Relaxed surfaces of Na2BaO (P4/nmm)

Miller indices refer to the conventional cell with roughly a = 3.9 Å, c = 15.0 Å. A slab's termination, or an adsorbate's site, needn't be the most stable one. Unless it was free, the lattice is the bulk crystal's, which may come from another functional.

A (001) slab (2 Ba, 4 Na and 2 O atoms), relaxed in r2SCAN with the first 2 atoms held:
8
Lattice="3.891 0 0 0 3.891 0 0 0 28.7131" pbc="T T F"
Na 2.918 2.918 13.059
Na 0.973 0.973 15.546
Na 2.918 2.918 7.961
Na 0.973 0.973 10.507
Ba 2.918 2.918 18.024
O 0.973 0.973 18.162
O 2.918 2.918 20.541
Ba 0.973 0.973 20.755

A (001) slab (2 Ba, 4 Na and 2 O atoms), relaxed in r2SCAN with the first 3 atoms held:
8
Lattice="3.891 0 0 0 3.891 0 0 0 28.7689" pbc="T T F"
Na 0.973 0.973 13.059
Ba 2.918 2.918 15.601
O 0.973 0.973 15.711
Na 0.973 0.973 8.179
Na 2.918 2.918 10.628
O 2.918 2.918 18.08
Ba 0.973 0.973 18.36
Na 2.918 2.918 21.765

A (110) slab (8 Ba, 16 Na and 8 O atoms), relaxed in r2SCAN:
32
Lattice="5.5026 0 0 0 15.4553 0 0 0 24.054" pbc="T T F"
Na 2.751 3.63 7.706
Na 0 11.825 7.706
Ba 0 1.27 7.929
Ba 2.751 14.186 7.929
Na 0 6.301 7.985
Na 2.751 9.154 7.985
O 2.751 1.254 8.099
O 0 14.202 8.099
O 0 1.252 10.518
O 2.751 14.203 10.518
Na 0 3.917 10.591
Na 2.751 11.538 10.591
Ba 2.751 1.395 10.671
Na 2.751 6.359 10.65
Na 0 9.096 10.65
Ba 0 14.06 10.671
Ba 0 1.395 13.383
Na 0 6.359 13.404
Na 2.751 9.096 13.404
Ba 2.751 14.06 13.383
O 2.751 1.252 13.536
Na 2.751 3.917 13.463
Na 0 11.538 13.463
O 0 14.203 13.536
O 0 1.254 15.955
O 2.751 14.202 15.955
Ba 2.751 1.27 16.125
Na 2.751 6.301 16.069
Na 0 9.154 16.069
Ba 0 14.186 16.125
Na 0 3.63 16.348
Na 2.751 11.825 16.348

A (111) slab (8 Ba, 16 Na and 8 O atoms), relaxed in r2SCAN:
32
Lattice="5.5026 0 0 2.7513 15.6983 0 0 0 26.1665" pbc="T T F"
Na 5.503 8.919 7.991
Na 2.752 11.464 8.183
Ba 5.503 13.71 8.834
O 2.752 13.699 8.996
Ba 5.503 0.509 9.294
O 2.752 0.469 9.446
Na 2.752 2.9 9.543
Na 5.503 5.551 10.123
Na 2.751 8.235 10.591
Na 5.503 10.658 11.013
O 5.503 13.231 11.375
Ba 2.751 13.085 11.515
O 2.751 15.684 11.821
Ba 2.751 0.15 11.995
Na 5.503 2.786 12.336
Na 2.752 5.074 12.814
Na 5.502 7.731 13.352
Na 2.751 10.019 13.83
Ba 5.503 12.655 14.172
O 2.752 12.82 14.346
Ba 2.751 15.418 14.652
O 5.503 15.272 14.792
Na 2.751 2.147 15.153
Na 5.503 4.57 15.575
Na 2.751 7.254 16.043
Na 5.502 9.905 16.624
O 5.502 12.336 16.72
Ba 2.751 12.297 16.872
O 2.751 14.804 17.171
Ba 5.502 14.793 17.333
Na 5.502 1.341 17.983
Na 2.751 3.886 18.175

A (113) slab (10 Ba, 20 Na and 10 O atoms), relaxed in r2SCAN with the first 16 atoms held:
40
Lattice="5.5026 0 0 2.7513 17.5213 0 0 0 29.1867" pbc="T T F"
Na 5.503 5.652 12.754
O 5.503 11.498 12.757
Ba 2.751 11.595 12.808
Na 5.503 17.326 12.75
Na 5.503 2.163 14.009
Ba 2.751 7.895 13.951
O 5.503 7.991 14.003
Na 5.503 13.837 14.006
Na 2.751 4.356 15.181
O 2.751 10.202 15.184
Ba 5.503 10.299 15.235
Na 2.751 16.03 15.177
Na 2.751 0.867 16.436
Ba 5.503 6.598 16.378
O 2.751 6.695 16.43
Na 2.751 12.541 16.433
Na 5.503 8.627 7.92
Ba 2.751 10.618 9.146
Na 5.503 4.97 9.194
O 5.503 10.581 9.317
Na 2.751 7.076 10.198
Ba 5.503 12.835 10.404
Na 5.503 1.174 10.473
O 2.751 12.719 10.479
Na 2.751 15.018 11.294
O 2.751 9.316 11.42
Ba 5.503 9.149 11.517
Na 2.751 3.546 11.6
Na 5.503 14.647 17.586
Ba 2.751 9.044 17.67
O 5.503 8.877 17.767
Na 5.503 3.175 17.892
O 5.503 5.475 18.708
Na 2.751 17.019 18.714
Ba 2.751 5.358 18.783
Na 5.503 11.117 18.988
O 2.751 7.612 19.869
Ba 5.503 7.576 20.041
Na 2.751 13.223 19.993
Na 2.751 9.566 21.267
